Relaxed surfaces of Ti2FeRu2Rh3B2 (Pbam)

Miller indices refer to the conventional cell with roughly a = 9.1 Å, b = 9.2 Å, c = 3.0 Å. A slab's termination, or an adsorbate's site, needn't be the most stable one. Unless it was free, the lattice is the bulk crystal's, which may come from another functional.

A (310) slab with NH3 added as an adsorbate (24 B, 12 Fe, 3 H, 1 N, 36 Rh, 24 Ru and 24 Ti atoms, net moment 46.2 μB), relaxed in RPBE with the first 72 atoms held:
124
Lattice="6.0555 0 0 0 29.3839 0 0 0 22.976" pbc="T T F"
Fe 0 20.542 5.963
Fe 3.028 20.542 5.963
Fe 0 5.875 6.071
Fe 3.028 5.875 6.071
Ru 1.514 22.618 6.297
Ru 4.542 22.618 6.297
B 0 24.077 6.328
B 3.028 24.077 6.328
B 0 17.077 6.414
B 3.028 17.077 6.414
Ru 1.514 18.46 6.401
Ru 4.542 18.46 6.401
Ti 0 13.71 6.829
Ti 3.028 13.71 6.829
Ti 0 9.375 6.902
Ti 3.028 9.375 6.902
Rh 1.514 11.596 6.915
Rh 4.542 11.596 6.915
B 0 29.369 7.241
B 3.028 29.369 7.241
Rh 1.514 25.132 7.319
Rh 4.542 25.132 7.319
Rh 1.514 15.908 7.352
Rh 4.542 15.908 7.352
Rh 1.514 1.471 7.497
Rh 4.542 1.471 7.497
Ru 1.514 4.36 7.508
Ru 4.542 4.36 7.508
Rh 1.514 7.199 7.656
Rh 4.542 7.199 7.656
Ru 1.514 28.14 7.878
Ru 4.542 28.14 7.878
B 0 2.969 8.19
B 3.028 2.969 8.19
Rh 1.514 20.527 8.179
Rh 4.542 20.527 8.179
Ti 0 23.012 8.437
Ti 3.028 23.012 8.437
Ti 0 18.133 8.684
Ti 3.028 18.133 8.684
B 0 8.057 9.016
B 3.028 8.057 9.016
Ru 1.514 9.589 9.005
Ru 4.542 9.589 9.005
Fe 0 11.692 9.007
Fe 3.028 11.692 9.007
Ru 1.514 13.795 9.008
Ru 4.542 13.795 9.008
B 0 15.327 8.997
B 3.028 15.327 8.997
Fe 0 26.384 9.007
Fe 3.028 26.384 9.007
Ti 0 5.183 9.431
Ti 3.028 5.183 9.431
Ti 0 0.347 9.618
Ti 3.028 0.347 9.618
Rh 1.514 2.866 9.828
Rh 4.542 2.866 9.828
B 0 20.474 9.761
B 3.028 20.474 9.761
Rh 1.514 16.295 10.242
Rh 4.542 16.295 10.242
Ru 1.514 24.689 10.251
Ru 4.542 24.689 10.251
Rh 1.514 7.269 10.455
Rh 4.542 7.269 10.455
Rh 1.514 21.961 10.455
Rh 4.542 21.961 10.455
Ru 1.514 19.233 10.659
Ru 4.542 19.233 10.659
Rh 1.514 27.627 10.668
Rh 4.542 27.627 10.668
Rh 1.513 11.603 11.118
Rh 4.542 11.636 11.099
Ti 0.002 14.036 11.324
Ti 3.024 14.035 11.323
B 0 23.449 11.267
B 3.028 23.449 11.267
Ti 0.001 9.29 11.538
Ti 3.028 9.29 11.536
Ru 1.514 4.925 11.824
Ru 4.541 4.925 11.823
Ru 1.514 0.712 11.876
Ru 4.542 0.712 11.877
Fe 0.001 2.828 11.96
Fe 3.026 2.827 11.959
B 3.031 6.557 11.97
B 6.051 6.558 11.97
B 0 28.451 12.044
B 3.028 28.451 12.044
Fe 3.03 17.614 12.099
Fe 6.052 17.614 12.098
Ti 0 25.803 12.163
Ti 3.028 25.803 12.163
Ti 0 20.879 12.412
Ti 3.027 20.879 12.412
Rh 1.514 23.459 12.737
Rh 4.542 23.459 12.737
B 0.006 11.451 12.793
B 3.024 11.453 12.791
Ru 1.513 15.67 12.936
Ru 4.541 15.658 12.94
Rh 1.513 7.326 13.219
Rh 4.54 7.343 13.236
Ru 1.517 10.12 13.427
Ru 4.543 10.066 13.359
Rh 1.514 27.83 13.433
Rh 4.542 27.83 13.434
Rh 1.514 13.002 13.465
Rh 4.542 12.97 13.458
Rh 1.513 19.254 13.466
Rh 4.541 19.257 13.468
B -0.001 14.485 13.687
B 3.027 14.485 13.686
Ti 3.031 5.113 13.935
Ti 6.051 5.116 13.936
Ti 0 0.687 14.02
Ti 3.027 0.687 14.02
Rh 1.514 2.883 14.022
Rh 4.541 2.889 14.018
N 1.528 9.608 15.594
H 0.719 9.02 15.814
H 2.369 9.073 15.823
H 1.494 10.447 16.178

A (310) slab (24 B, 12 Fe, 36 Rh, 24 Ru and 24 Ti atoms, net moment 46.3 μB), relaxed in RPBE with the first 72 atoms held:
120
Lattice="6.0555 0 0 0 29.3839 0 0 0 22.976" pbc="T T F"
Fe 0 20.542 5.963
Fe 3.028 20.542 5.963
Fe 0 5.875 6.071
Fe 3.028 5.875 6.071
Ru 1.514 22.618 6.297
Ru 4.542 22.618 6.297
B 0 24.077 6.328
B 3.028 24.077 6.328
B 0 17.077 6.414
B 3.028 17.077 6.414
Ru 1.514 18.46 6.401
Ru 4.542 18.46 6.401
Ti 0 13.71 6.829
Ti 3.028 13.71 6.829
Ti 0 9.375 6.902
Ti 3.028 9.375 6.902
Rh 1.514 11.596 6.915
Rh 4.542 11.596 6.915
B 0 29.369 7.241
B 3.028 29.369 7.241
Rh 1.514 25.132 7.319
Rh 4.542 25.132 7.319
Rh 1.514 15.908 7.352
Rh 4.542 15.908 7.352
Rh 1.514 1.471 7.497
Rh 4.542 1.471 7.497
Ru 1.514 4.36 7.508
Ru 4.542 4.36 7.508
Rh 1.514 7.199 7.656
Rh 4.542 7.199 7.656
Ru 1.514 28.14 7.878
Ru 4.542 28.14 7.878
B 0 2.969 8.19
B 3.028 2.969 8.19
Rh 1.514 20.527 8.179
Rh 4.542 20.527 8.179
Ti 0 23.012 8.437
Ti 3.028 23.012 8.437
Ti 0 18.133 8.684
Ti 3.028 18.133 8.684
B 0 8.057 9.016
B 3.028 8.057 9.016
Ru 1.514 9.589 9.005
Ru 4.542 9.589 9.005
Fe 0 11.692 9.007
Fe 3.028 11.692 9.007
Ru 1.514 13.795 9.008
Ru 4.542 13.795 9.008
B 0 15.327 8.997
B 3.028 15.327 8.997
Fe 0 26.384 9.007
Fe 3.028 26.384 9.007
Ti 0 5.183 9.431
Ti 3.028 5.183 9.431
Ti 0 0.347 9.618
Ti 3.028 0.347 9.618
Rh 1.514 2.866 9.828
Rh 4.542 2.866 9.828
B 0 20.474 9.761
B 3.028 20.474 9.761
Rh 1.514 16.295 10.242
Rh 4.542 16.295 10.242
Ru 1.514 24.689 10.251
Ru 4.542 24.689 10.251
Rh 1.514 7.269 10.455
Rh 4.542 7.269 10.455
Rh 1.514 21.961 10.455
Rh 4.542 21.961 10.455
Ru 1.514 19.233 10.659
Ru 4.542 19.233 10.659
Rh 1.514 27.627 10.668
Rh 4.542 27.627 10.668
Rh 1.514 11.644 11.104
Rh 4.542 11.644 11.104
Ti 0 14.046 11.326
Ti 3.028 14.047 11.326
B 0 23.449 11.267
B 3.028 23.449 11.267
Ti 0 9.31 11.5
Ti 3.028 9.312 11.497
Ru 1.513 4.929 11.83
Ru 4.543 4.929 11.83
Ru 1.514 0.714 11.875
Ru 4.541 0.714 11.875
Fe 0 2.831 11.958
Fe 3.028 2.832 11.958
B 0 6.566 11.975
B 3.028 6.565 11.979
B 0 28.453 12.045
B 3.028 28.454 12.045
Fe 0 17.61 12.099
Fe 3.028 17.61 12.099
Ti 0 25.804 12.164
Ti 3.028 25.804 12.163
Ti 0 20.877 12.411
Ti 3.028 20.877 12.411
Rh 1.514 23.46 12.737
Rh 4.542 23.46 12.737
B 0 11.444 12.811
B 3.028 11.445 12.809
Ru 1.514 15.654 12.942
Ru 4.541 15.654 12.942
Rh 1.514 7.36 13.224
Rh 4.542 7.36 13.224
Ru 1.514 10.061 13.349
Ru 4.541 10.061 13.349
Rh 1.514 27.833 13.433
Rh 4.541 27.833 13.433
Rh 1.513 12.971 13.464
Rh 4.542 12.971 13.464
Rh 1.514 19.253 13.467
Rh 4.542 19.253 13.467
B 0 14.476 13.69
B 3.028 14.476 13.69
Ti 0 5.128 13.935
Ti 3.028 5.12 13.936
Ti 0 0.691 14.019
Ti 3.028 0.695 14.02
Rh 1.514 2.894 14.019
Rh 4.541 2.894 14.019
